Relaxed structures: R-3m GeSb2Te4(0001) on R-3m B(10-11)

4 cells of GeSb2Te4(0001) on 3 of B(10-11), with [11-20] along [2-31-1]; the film is strained by +3.4% and −0.5% in the plane and −1.5% along its normal. The learned potential PET-MAD placed the film on the substrate, for up to three pairs of terminations. DFT then relaxed up to 6 Å on each side of the interface, with the rest of the substrate held and the rest of the film rigid, and the same atoms of each slab alone.

The strained slab of R-3m GeSb2Te4(0001) alone (8 Ge, 16 Sb and 32 Te atoms), relaxed in r2SCAN+rVV10:
56
Lattice="-7.344 -4.4025 0 7.344 -4.4025 0 0 0 38.4" pbc="T T F"
Te 0.644 -7.595 7.114
Te -3.028 -5.394 7.114
Te 4.316 -5.394 7.114
Te 0.644 -3.193 7.114
Sb -0.514 -5.394 8.788
Sb -4.186 -3.192 8.788
Sb 3.159 -3.192 8.788
Sb -0.513 -0.991 8.788
Te -1.736 -7.596 10.765
Te -5.408 -5.395 10.765
Te 1.936 -5.395 10.765
Te -1.736 -3.193 10.765
Ge 0.779 -7.596 12.431
Ge -2.893 -5.395 12.431
Ge 4.451 -5.395 12.431
Ge 0.779 -3.194 12.431
Te -0.438 -5.396 14.099
Te -4.11 -3.194 14.099
Te 3.234 -3.194 14.099
Te -0.438 -0.993 14.099
Sb -1.649 -7.598 16.082
Sb -5.321 -5.396 16.082
Sb 2.023 -5.396 16.082
Sb -1.649 -3.195 16.082
Te 0.817 -7.596 17.753
Te -2.855 -5.395 17.753
Te 4.489 -5.395 17.753
Te 0.817 -3.194 17.753
Te -0.479 -5.397 20.649
Te -4.151 -3.196 20.649
Te 3.193 -3.196 20.649
Te -0.479 -0.995 20.649
Sb -1.687 -7.595 22.318
Sb -5.359 -5.394 22.318
Sb 1.985 -5.394 22.318
Sb -1.687 -3.192 22.318
Te 0.773 -7.598 24.3
Te -2.899 -5.396 24.3
Te 4.445 -5.396 24.3
Te 0.773 -3.195 24.3
Ge -0.445 -5.395 25.97
Ge -4.117 -3.194 25.97
Ge 3.227 -3.194 25.97
Ge -0.445 -0.993 25.97
Te -1.616 -7.595 27.605
Te -5.288 -5.394 27.605
Te 2.056 -5.394 27.605
Te -1.616 -3.193 27.605
Sb 0.867 -7.597 29.591
Sb -2.805 -5.396 29.591
Sb 4.539 -5.396 29.591
Sb 0.867 -3.195 29.591
Te -0.324 -5.397 31.26
Te -3.996 -3.195 31.26
Te 3.348 -3.195 31.26
Te -0.324 -0.994 31.26
